Relaxed structures from a DFT study of these cases:
- Hf on Ga's site with added H near the interface of amorphous HfO2 on amorphous InGaZnO4
- Hf on Ga's site near the interface of amorphous HfO2 on amorphous InGaZnO4

They can include metastable forms and reference structures, such as a clean host or a free molecule. Learned potentials proposed many of the starting structures, and made any amorphous part.

A periodic cell (Ga19HHf41In20O160Zn20, charge +2), relaxed in r2SCAN:
261
Lattice="11 0 0 0 11 0 0 0 26.3517" pbc="T T T"
O 7.869 1.037 0.047
O 6.042 8.404 0.103
In 1.709 9.335 0.224
O 4.363 5.71 0.444
O 5.17 0.097 0.48
Ga 0.864 4.356 0.719
O 3.418 8.28 0.68
In 9.511 2.173 0.874
O 10.375 5.618 0.873
Zn 5.221 2.036 0.994
O 0.195 7.982 1.131
O 7.617 9.783 1.539
Zn 6.955 7.504 1.593
O 7.166 5.438 1.686
In 4.832 9.576 1.83
In 1.887 1.058 1.902
In 9.686 9.572 1.854
O 0.743 10.309 1.86
O 0.769 2.861 1.989
O 1.821 5.378 2.015
Zn 7.248 0.601 2.064
O 3.657 2.178 2.21
Ga 8.988 5.529 2.202
In 3.619 6.61 2.19
O 6.614 2.434 2.349
O 8.76 7.463 2.316
Ga 0.64 6.8 2.491
O 9.235 0.894 2.649
O 9.227 3.688 2.608
O 5.332 7.751 2.796
Zn 2.934 3.795 2.908
Zn 6.169 4.22 2.883
O 3.206 10.466 2.851
O 1.987 7.832 3.171
O 5.845 10.872 3.42
O 4.503 4.9 3.495
O 10.438 5.953 3.645
Ga 1.626 9.633 3.573
Zn 4.243 0.972 3.709
Zn 8.153 2.476 3.802
In 0.097 3.878 3.761
O 10.301 9.309 3.931
O 1.225 0.631 4.092
In 9.082 7.618 4.511
In 10.187 0.397 4.567
O 1.977 3.984 4.62
O 7.617 5.997 4.575
In 5.761 7.14 4.748
Ga 6.821 10.371 4.863
O 6.805 3.265 5.025
O 7.239 8.636 5.032
O 3.671 6.785 5.051
O 8.174 0.649 5.242
O 10.183 2.656 5.153
O 3.764 1.776 5.405
O 2.053 9.449 5.459
In 3.646 4.742 5.579
Ga 7.25 4.797 5.921
Zn 5.483 2.163 6.038
In 2.023 0.665 6.06
Ga 2.982 8.025 6.155
O 5.979 0.103 6.367
O 5.598 5.519 6.408
O 9.914 7.568 6.461
O 10.959 10.792 6.493
Zn 0.374 8.85 6.712
O 4.714 8.504 6.792
Ga 10.662 3.099 6.87
Ga 7.785 1.01 7.063
O 0.078 4.81 7.382
O 8.361 4.924 7.393
O 1.813 7.473 7.454
Ga 4.831 10.2 7.478
O 1.047 1.994 7.561
Ga 9.768 6.146 7.565
O 9.253 2.193 7.725
O 6.539 2.303 7.682
O 3.235 4.34 7.658
Zn 5.527 6.981 7.726
O 3.11 10.826 7.739
Zn 1.729 5.63 8.046
O 8.455 10.68 8.159
In 10.444 0.477 8.418
O 7.19 7.293 8.645
Zn 2.264 2.72 8.82
In 7.93 3.473 8.925
O 0.596 9.634 8.869
O 5.667 10.486 9.094
Ga 4.433 4.46 9.207
In 7.557 9.204 9.227
Ga 2.373 9.986 9.229
O 4.555 6.325 9.305
O 10.244 6.752 9.31
Zn 5.68 1.446 9.377
O 4.117 2.63 9.507
O 3.623 8.748 9.806
O 6.236 4.452 10.002
O 2.229 5.41 10.001
Ga 10.878 8.403 10.068
O 7.349 1.907 10.248
Ga 3.008 7.069 10.345
O 10.307 0.945 10.414
O 9.202 3.96 10.513
In 6.424 6.585 10.533
O 9.253 9.12 10.617
O 2.713 0.034 10.706
O 1.595 2.658 10.734
Ga 9.725 5.699 10.753
O 1.374 7.921 11.045
O 6.403 8.736 10.985
Hf 4.78 9.973 11.099
In 8.518 0.575 11.323
Zn 0.887 0.625 11.528
O 5.272 0.852 11.537
Ga 1.71 4.353 11.529
In 3.502 1.941 11.551
O 8.258 6.425 11.59
Zn 6.718 3.17 11.713
O 3.575 4.065 11.915
O 0.068 5.195 11.898
O 4.398 6.824 11.86
In 9.844 3.23 12.439
H 4.385 7.66 12.411
O 0.381 9.974 12.534
In 8.657 8.428 12.577
O 8.014 2.118 12.85
Ga 4.457 5.254 12.918
O 4.341 9.294 12.921
O 7.979 10.453 12.941
Ga 1.107 8.331 12.957
O 10.92 1.607 13.115
O 6.166 4.499 13.053
O 10.455 7.483 13.349
O 2.777 1.088 13.35
O 1.349 3.937 13.512
O 2.085 6.758 13.469
Zn 7.753 5.778 13.66
O 7.184 7.61 13.711
O 9.452 4.616 13.944
Zn 10.482 10.773 13.959
Hf 0.317 5.713 14.112
Zn 5.913 8.917 14.132
Zn 3.262 10.355 14.211
Hf 1.498 2.173 14.45
Hf 7.475 0.924 14.558
O 4.305 5.534 14.718
O 1.901 8.91 14.767
O 5.696 2.187 15.094
Hf 3.062 7.193 15.325
O 9.094 10.93 15.263
Hf 5.693 4.194 15.392
O 6.28 10.493 15.418
O 0.748 0.359 15.532
O 7.374 5.132 15.556
O 4.754 8.24 15.564
O 8.464 2.35 15.691
O 1.694 5.673 15.823
O 2.905 2.734 15.856
O 0.121 2.85 15.873
O 10.244 6 15.872
Hf 9.202 4.278 16.148
O 3.438 10.82 16.081
Hf 10.03 1.205 16.548
Hf 4.427 1.405 16.57
Hf 1.254 9.717 16.739
O 7.531 7.805 16.931
O 10.785 8.245 17.101
Hf 5.999 9.097 17.052
O 2.38 7.854 17.17
O 5.404 4.258 17.316
Hf 0.596 6.406 17.433
Hf 1.735 3.378 17.497
O 10.857 4.33 17.666
O 10.378 10.587 17.752
O 8.296 4.614 17.914
O 5.831 1.448 18.008
O 5.149 7.463 18.059
Hf 9.009 8.665 18.133
Hf 6.764 6.101 18.18
O 9.278 1.924 18.289
O 3.44 2.317 18.284
O 7.581 10.102 18.278
O 2.176 10.268 18.355
O 0.975 1.933 18.592
O 2.087 5.155 18.56
O 4.954 9.977 18.623
Hf 3.514 8.498 19.05
Hf 5.218 3.23 19.186
Hf 9.772 3.716 19.282
O 10.56 6.192 19.302
O 8.103 7.171 19.276
Hf 9.798 0.382 19.636
Hf 6.266 0.243 19.727
Hf 2.55 0.825 19.702
O 5.815 5.267 19.715
O 1.641 7.78 19.717
O 9.985 9.101 19.899
O 6.831 2.499 20.18
O 4.544 1.281 20.373
Hf 1.342 5.777 20.375
O 8.599 4.731 20.512
O 0.572 0.192 20.631
O 2.96 9.931 20.635
O 8.123 0.045 20.708
O 0.364 4.045 20.691
O 4.233 7.606 20.706
O 9.711 2.146 20.755
O 4.144 3.831 20.799
Hf 9.237 6.612 20.951
Hf 0.788 9.126 21.067
O 2.256 2.034 21.363
O 5.98 9.954 21.472
Hf 4.64 5.721 21.6
Hf 7.49 3.565 21.767
O 0.126 7.038 21.754
Hf 0.373 2.265 21.887
O 7.935 7.826 21.872
O 2.509 5.916 21.987
Hf 4.101 2.34 22.331
O 6.485 5.232 22.29
Hf 4.168 9.229 22.281
Hf 7.898 9.781 22.35
O 10.089 9.584 22.533
O 2.073 8.678 22.619
O 3.999 0.235 22.847
O 6.134 2.422 22.884
O 8.92 5.602 22.851
O 5.079 7.403 23.119
O 4.133 4.297 23.213
O 8.69 2.902 23.257
O 0.602 0.833 23.451
O 0.392 3.422 23.526
Hf 1.515 6.952 23.459
Hf 7.226 6.743 23.576
O 8.501 0.137 23.956
O 7.26 8.783 24.094
O 3.247 2.135 24.304
Hf 9.672 4.42 24.361
Hf 10.377 10.436 24.359
O 3.94 9.277 24.525
O 6.102 0.306 24.573
Hf 7.296 1.984 24.578
O 0.068 6.028 24.593
O 2.934 6.337 24.709
Hf 4.108 0.252 24.877
O 5.877 5.84 24.896
O 0.589 8.638 24.882
Hf 1.187 2.072 25.009
Hf 3.986 4.347 25.18
O 8.476 6.357 25.253
Hf 4.559 7.42 25.324
O 8.229 3.593 25.63
O 5.557 3.068 25.729
Hf 7.251 10.018 25.784
O 10.773 0.81 25.913
O 10.735 3.349 25.93
Hf 10.142 7.289 25.863
O 9.282 9.267 25.897
O 2.247 3.7 26.017
O 2.364 0.403 26.122
Zn 6.83 4.814 26.244

A periodic cell (Ga19HHf41In20O160Zn20, charge +2), relaxed in HSE06:
261
Lattice="11 0 0 0 11 0 0 0 26.3517" pbc="T T T"
O 7.904 1.085 0.065
O 6.046 8.414 0.124
In 1.726 9.32 0.218
O 4.388 5.692 0.423
O 5.222 0.1 0.466
Ga 0.834 4.343 0.68
O 3.422 8.265 0.663
O 10.344 5.585 0.817
In 9.597 2.096 0.904
Zn 5.251 2.038 1.004
O 0.186 7.94 1.17
O 7.672 9.783 1.519
Zn 6.949 7.468 1.581
O 7.152 5.398 1.732
In 4.856 9.572 1.782
In 1.896 1.031 1.868
O 0.749 2.826 1.942
In 9.707 9.513 1.881
O 0.779 10.258 1.865
O 1.809 5.375 1.954
Zn 7.286 0.601 2.057
Ga 8.999 5.492 2.143
In 3.639 6.579 2.136
O 3.639 2.169 2.164
O 6.582 2.393 2.436
O 8.714 7.402 2.386
Ga 0.67 6.78 2.531
O 9.225 3.661 2.592
O 9.274 0.856 2.665
Zn 2.906 3.79 2.831
O 5.309 7.755 2.779
O 3.247 10.476 2.78
Zn 6.18 4.193 2.993
O 2.054 7.768 3.21
O 5.858 10.852 3.401
O 4.456 4.865 3.487
Ga 1.722 9.614 3.526
O 10.432 5.913 3.623
Zn 4.284 1.002 3.662
In 0.072 3.831 3.729
Zn 8.193 2.47 3.858
O 10.298 9.254 3.93
O 1.251 0.616 4.062
O 1.94 3.983 4.53
In 9.078 7.572 4.537
In 10.23 0.335 4.558
In 5.797 7.331 4.732
Ga 6.869 10.441 4.837
O 7.447 6.075 4.9
O 6.816 3.33 5.03
O 7.314 8.722 4.965
O 10.178 2.631 5.136
O 3.89 6.697 5.226
O 8.224 0.68 5.253
O 2.229 9.486 5.35
O 3.818 1.819 5.378
In 3.605 4.641 5.526
In 2.086 0.631 6.005
Zn 5.56 2.14 6.036
Ga 7.168 4.751 6.143
Ga 3.054 8.047 6.094
O 6.016 0.116 6.351
O 9.915 7.484 6.453
O 0.015 10.698 6.455
O 4.805 8.523 6.749
Zn 0.366 8.779 6.719
Ga 10.708 3.05 6.845
O 5.524 5.078 6.966
Ga 7.859 0.957 7.099
O 1.822 7.504 7.298
O 0.113 4.762 7.363
O 1.092 1.924 7.451
O 3.089 4.354 7.543
O 8.39 4.88 7.519
Ga 4.876 10.217 7.467
Ga 9.809 6.073 7.571
O 6.655 2.276 7.682
O 3.124 10.735 7.672
O 9.342 2.125 7.754
Zn 5.483 7.028 7.78
Zn 1.742 5.72 8.028
O 8.509 10.584 8.134
In 10.511 0.386 8.377
Zn 2.292 2.832 8.638
Ga 4.735 4.417 8.682
O 0.623 9.515 8.832
O 7.026 7.431 8.854
In 8.063 3.356 9.031
O 5.655 10.566 9.085
Ga 2.385 9.92 9.173
O 4.171 2.715 9.313
O 4.537 6.207 9.274
O 10.243 6.71 9.317
Zn 5.741 1.53 9.37
In 7.552 9.307 9.41
O 3.705 8.777 9.81
O 6.33 4.319 9.893
O 2.071 5.736 9.961
Ga 10.927 8.341 10.099
O 7.486 1.742 10.297
O 10.514 0.745 10.373
O 1.549 2.881 10.482
In 6.357 6.349 10.534
Ga 3.195 7.103 10.46
O 2.7 0.105 10.562
O 9.332 3.878 10.597
Ga 9.693 5.664 10.746
O 9.292 9.006 10.681
O 1.447 8.07 11.121
Hf 4.693 10.215 11.061
O 6.462 9.235 11.23
Ga 1.618 4.542 11.281
In 3.31 2.118 11.375
In 8.848 0.724 11.502
O 5.154 1.185 11.516
O 8.198 6.36 11.554
Zn 0.96 0.411 11.668
Zn 6.517 2.863 11.796
O 4.615 6.8 11.839
O 0.059 5.314 11.923
O 3.272 4.12 12.075
H 7.171 10.064 12.311
In 9.891 3.31 12.587
In 8.714 8.289 12.589
O 0.191 9.884 12.631
O 4.213 9.576 12.839
Ga 4.401 5.263 12.855
O 7.911 10.424 12.9
O 10.642 1.462 13.048
O 7.943 2.101 12.961
O 6.064 4.412 13.024
Ga 1.068 8.298 12.988
O 2.465 1.073 13.119
O 10.424 7.449 13.428
Zn 5.452 8.232 13.433
O 2.034 6.702 13.492
O 0.944 3.8 13.594
Zn 7.636 5.695 13.636
O 7.173 7.571 13.69
O 9.336 4.675 13.996
Zn 10.366 10.688 14.08
Hf 0.276 5.691 14.158
Zn 3.149 10.41 14.181
Hf 1.379 2.095 14.49
Hf 7.341 1.054 14.689
O 4.26 5.568 14.68
O 1.841 8.883 14.742
O 5.585 2.277 15.095
Hf 2.988 7.169 15.302
O 4.713 8.239 15.283
O 8.912 10.932 15.306
Hf 5.602 4.258 15.421
O 0.627 0.326 15.512
O 7.294 5.176 15.596
O 6.032 10.851 15.743
O 8.339 2.384 15.788
O 2.811 2.631 15.809
O 1.665 5.647 15.841
O 10.989 2.776 15.905
O 10.217 6.011 15.913
O 3.262 10.802 16.052
Hf 9.148 4.306 16.188
Hf 9.925 1.172 16.589
Hf 4.498 1.267 16.567
Hf 5.827 9.039 16.782
Hf 1.275 9.742 16.759
O 7.501 8.049 16.936
O 2.373 7.884 17.143
O 10.782 8.261 17.144
O 5.346 4.308 17.341
Hf 1.745 3.37 17.491
Hf 0.577 6.409 17.455
O 10.862 4.333 17.646
O 10.465 10.616 17.79
O 8.275 4.672 17.933
O 5.064 7.427 17.894
O 5.845 1.492 18.048
O 3.457 2.296 18.241
Hf 6.729 6.138 18.194
Hf 9.025 8.759 18.158
O 9.305 1.978 18.314
O 2.235 10.278 18.365
O 5.077 9.948 18.497
O 7.945 10.414 18.546
O 2.081 5.154 18.554
O 1.019 2.001 18.662
Hf 3.528 8.522 19.035
Hf 5.206 3.225 19.167
O 8.102 7.215 19.233
Hf 9.817 3.769 19.307
O 10.569 6.15 19.314
Hf 9.67 0.402 19.661
Hf 2.541 0.857 19.702
O 5.815 5.308 19.709
O 1.655 7.785 19.697
Hf 6.307 0.268 19.753
O 9.98 9.036 19.96
O 6.822 2.515 20.186
O 4.541 1.288 20.363
Hf 1.363 5.783 20.378
O 8.606 4.77 20.511
O 0.528 0.188 20.616
O 2.991 9.939 20.62
O 0.392 4.051 20.717
O 4.257 7.612 20.661
O 9.698 2.196 20.752
O 4.155 3.838 20.791
O 8.1 0.172 20.921
Hf 9.244 6.659 20.93
Hf 0.785 9.139 21.054
O 2.263 2.018 21.391
O 5.984 9.93 21.438
Hf 4.662 5.729 21.597
O 0.148 7.033 21.744
Hf 7.524 3.559 21.757
Hf 0.37 2.251 21.878
O 7.932 7.834 21.88
O 2.536 5.934 21.979
Hf 4.121 2.344 22.319
O 6.501 5.225 22.282
Hf 4.182 9.236 22.256
Hf 7.894 9.783 22.399
O 2.078 8.689 22.605
O 10.081 9.56 22.572
O 4.035 0.24 22.843
O 8.934 5.608 22.839
O 6.157 2.446 22.893
O 5.077 7.395 23.09
O 8.722 2.882 23.247
O 4.141 4.296 23.202
Hf 1.537 6.959 23.445
O 0.593 0.825 23.451
O 0.405 3.401 23.523
Hf 7.246 6.732 23.565
O 8.517 0.106 24.027
O 7.231 8.777 24.116
O 3.261 2.133 24.304
Hf 9.675 4.426 24.345
Hf 10.399 10.416 24.374
O 3.978 9.28 24.503
O 6.133 0.327 24.574
Hf 7.319 2.013 24.577
O 0.098 6.021 24.577
O 2.956 6.346 24.703
Hf 4.14 0.254 24.865
O 5.896 5.865 24.89
O 0.626 8.626 24.899
Hf 1.197 2.066 24.986
Hf 3.971 4.347 25.159
O 8.507 6.4 25.227
Hf 4.584 7.431 25.292
O 8.181 3.666 25.552
O 5.542 3.085 25.746
Hf 10.172 7.279 25.848
Hf 7.286 10.036 25.784
O 10.832 0.778 25.935
O 10.702 3.31 25.91
O 9.317 9.247 25.901
O 2.222 3.709 25.983
O 2.398 0.369 26.113
Zn 6.767 4.796 26.275

A periodic cell (Ga19HHf41In20O160Zn20, charge +2), relaxed in HSE06:
261
Lattice="11 0 0 0 11 0 0 0 26.3517" pbc="T T T"
O 7.898 1.087 0.07
O 6.043 8.414 0.13
In 1.723 9.321 0.22
O 4.388 5.69 0.425
O 5.223 0.1 0.469
Ga 0.833 4.346 0.679
O 3.419 8.266 0.665
O 10.345 5.587 0.825
In 9.593 2.097 0.9
Zn 5.25 2.038 1.003
O 0.18 7.942 1.175
O 7.669 9.783 1.525
Zn 6.944 7.465 1.584
O 7.149 5.396 1.733
In 4.858 9.57 1.782
In 1.895 1.034 1.865
O 0.749 2.828 1.943
In 9.704 9.511 1.885
O 0.777 10.258 1.872
O 1.807 5.378 1.957
Zn 7.284 0.601 2.063
Ga 8.996 5.493 2.146
In 3.635 6.582 2.133
O 3.637 2.173 2.165
O 6.572 2.391 2.447
O 8.707 7.399 2.395
Ga 0.667 6.782 2.535
O 9.221 3.663 2.594
O 9.271 0.863 2.67
Zn 2.903 3.793 2.83
O 5.305 7.753 2.785
O 3.25 10.482 2.774
Zn 6.175 4.194 2.992
O 2.051 7.771 3.214
O 5.858 10.849 3.411
O 4.455 4.866 3.495
Ga 1.733 9.619 3.524
O 10.431 5.915 3.631
Zn 4.287 1.007 3.659
In 0.068 3.832 3.727
Zn 8.188 2.47 3.857
O 10.282 9.255 3.94
O 1.25 0.617 4.065
O 1.935 3.979 4.532
In 9.072 7.569 4.544
In 10.23 0.334 4.561
In 5.792 7.321 4.738
Ga 6.865 10.435 4.847
O 7.445 6.07 4.909
O 6.818 3.327 5.043
O 7.305 8.715 4.983
O 10.177 2.632 5.137
O 3.882 6.698 5.237
O 8.222 0.675 5.255
O 2.251 9.498 5.343
O 3.82 1.818 5.381
In 3.599 4.641 5.525
In 2.09 0.63 6.005
Zn 5.561 2.134 6.04
Ga 3.053 8.055 6.098
Ga 7.168 4.748 6.156
O 6.017 0.108 6.369
O 9.901 7.485 6.467
O 0.022 10.701 6.466
Zn 0.345 8.784 6.735
Ga 10.714 3.057 6.841
O 4.803 8.514 6.771
O 5.527 5.085 6.981
Ga 7.868 0.965 7.095
O 1.817 7.527 7.308
O 0.114 4.768 7.367
O 1.093 1.927 7.452
O 3.083 4.367 7.542
O 8.383 4.888 7.54
Ga 4.878 10.208 7.485
Ga 9.808 6.073 7.587
O 6.66 2.274 7.684
O 3.124 10.726 7.679
O 9.349 2.132 7.753
Zn 5.469 7.027 7.814
Zn 1.74 5.737 8.031
O 8.526 10.591 8.126
In 10.523 0.406 8.395
Zn 2.284 2.848 8.633
Ga 4.733 4.407 8.679
O 0.602 9.517 8.847
O 6.978 7.458 8.931
In 8.078 3.344 9.044
O 5.652 10.542 9.114
Ga 2.369 9.897 9.16
O 4.164 2.706 9.296
O 4.538 6.184 9.303
O 10.227 6.721 9.332
Zn 5.747 1.53 9.367
In 7.583 9.319 9.398
O 3.704 8.779 9.82
O 6.33 4.287 9.895
O 2.055 5.759 9.961
Ga 10.918 8.344 10.126
O 7.487 1.721 10.29
O 10.501 0.77 10.394
O 2.68 0.111 10.544
O 1.54 2.908 10.475
Ga 3.199 7.103 10.474
O 9.323 3.897 10.612
In 6.362 6.287 10.571
O 9.28 9.014 10.7
Ga 9.678 5.684 10.773
O 1.45 8.085 11.134
Hf 4.598 10.288 11.058
Ga 1.601 4.566 11.287
O 6.505 9.399 11.273
In 3.293 2.165 11.373
In 8.816 0.668 11.511
O 5.127 1.217 11.504
O 8.196 6.39 11.583
Zn 0.94 0.42 11.692
Zn 6.526 2.865 11.802
O 4.626 6.828 11.849
O 0.057 5.346 11.93
O 3.279 4.162 12.044
H 7.002 9.863 12.024
In 9.87 3.283 12.589
In 8.753 8.37 12.683
O 0.2 9.884 12.653
O 4.237 9.594 12.832
O 7.953 2.11 12.948
Ga 4.399 5.286 12.865
O 6.067 4.436 12.998
Ga 1.081 8.301 13.008
O 8.044 10.435 12.987
O 2.488 1.07 13.097
O 10.677 1.472 13.098
O 2.05 6.697 13.498
O 10.442 7.454 13.46
Zn 5.448 8.242 13.468
O 0.972 3.799 13.561
Zn 7.656 5.714 13.627
O 7.168 7.587 13.686
O 9.354 4.672 13.989
Zn 10.316 10.699 14.079
Hf 0.286 5.677 14.156
Zn 3.159 10.408 14.191
Hf 1.396 2.093 14.476
Hf 7.408 0.977 14.672
O 4.272 5.559 14.688
O 1.867 8.878 14.748
O 5.64 2.257 15.077
Hf 2.995 7.151 15.316
O 4.709 8.239 15.294
Hf 5.622 4.235 15.404
O 8.943 10.891 15.418
O 0.651 0.318 15.512
O 7.309 5.161 15.574
O 8.412 2.363 15.748
O 6.059 10.834 15.736
O 2.85 2.632 15.787
O 1.671 5.627 15.845
O 0.055 2.788 15.913
O 10.223 6 15.911
O 3.296 10.801 16.054
Hf 9.151 4.295 16.181
Hf 4.526 1.275 16.547
Hf 9.978 1.181 16.613
Hf 5.832 9.04 16.791
Hf 1.275 9.733 16.759
O 7.503 8.045 16.937
O 2.37 7.87 17.147
O 10.784 8.255 17.14
O 5.364 4.289 17.326
Hf 1.752 3.365 17.465
Hf 0.575 6.397 17.454
O 10.86 4.326 17.651
O 10.48 10.608 17.817
O 8.272 4.666 17.925
O 5.062 7.417 17.89
O 5.85 1.481 18.047
O 3.464 2.296 18.231
Hf 6.73 6.134 18.193
Hf 9.029 8.76 18.156
O 9.306 1.976 18.323
O 2.249 10.263 18.359
O 5.09 9.932 18.513
O 1.026 1.975 18.619
O 2.079 5.149 18.55
O 7.948 10.407 18.564
Hf 3.529 8.514 19.035
Hf 5.206 3.219 19.16
O 8.101 7.211 19.229
Hf 9.812 3.773 19.309
O 10.57 6.144 19.316
Hf 9.664 0.402 19.669
Hf 2.542 0.853 19.686
O 5.812 5.301 19.704
O 1.658 7.779 19.701
Hf 6.306 0.26 19.758
O 9.978 9.005 19.97
O 6.822 2.513 20.184
O 4.54 1.284 20.358
Hf 1.363 5.775 20.375
O 8.604 4.777 20.514
O 0.523 0.183 20.613
O 2.987 9.934 20.62
O 0.397 4.04 20.71
O 4.259 7.608 20.664
O 9.696 2.197 20.757
O 4.157 3.833 20.788
O 8.097 0.173 20.934
Hf 9.244 6.671 20.927
Hf 0.788 9.133 21.052
O 2.261 2.012 21.379
O 5.981 9.928 21.445
Hf 4.661 5.723 21.596
O 0.15 7.027 21.746
Hf 7.522 3.557 21.753
Hf 0.371 2.245 21.875
O 7.924 7.835 21.882
O 2.536 5.928 21.979
Hf 4.118 2.34 22.314
O 6.5 5.223 22.282
Hf 4.179 9.233 22.255
Hf 7.89 9.782 22.407
O 2.076 8.685 22.608
O 10.075 9.558 22.577
O 4.031 0.238 22.843
O 8.935 5.615 22.843
O 6.153 2.444 22.891
O 5.074 7.394 23.093
O 8.716 2.884 23.248
O 4.139 4.292 23.2
Hf 1.536 6.953 23.442
O 0.593 0.822 23.453
O 0.403 3.399 23.52
Hf 7.245 6.73 23.565
O 8.515 0.107 24.036
O 7.229 8.774 24.124
O 3.257 2.132 24.302
Hf 9.672 4.426 24.343
Hf 10.398 10.415 24.376
O 3.975 9.28 24.506
O 6.13 0.325 24.575
Hf 7.314 2.013 24.576
O 0.098 6.019 24.583
O 2.957 6.342 24.703
Hf 4.137 0.253 24.863
O 5.894 5.862 24.891
O 0.623 8.626 24.903
Hf 1.195 2.067 24.985
Hf 3.971 4.346 25.157
O 8.505 6.398 25.233
Hf 4.583 7.43 25.29
O 8.182 3.663 25.555
O 5.541 3.083 25.745
Hf 7.284 10.036 25.788
O 10.831 0.781 25.938
O 10.702 3.313 25.91
Hf 10.171 7.278 25.85
O 9.315 9.247 25.907
O 2.222 3.709 25.985
O 2.396 0.369 26.114
Zn 6.768 4.796 26.273
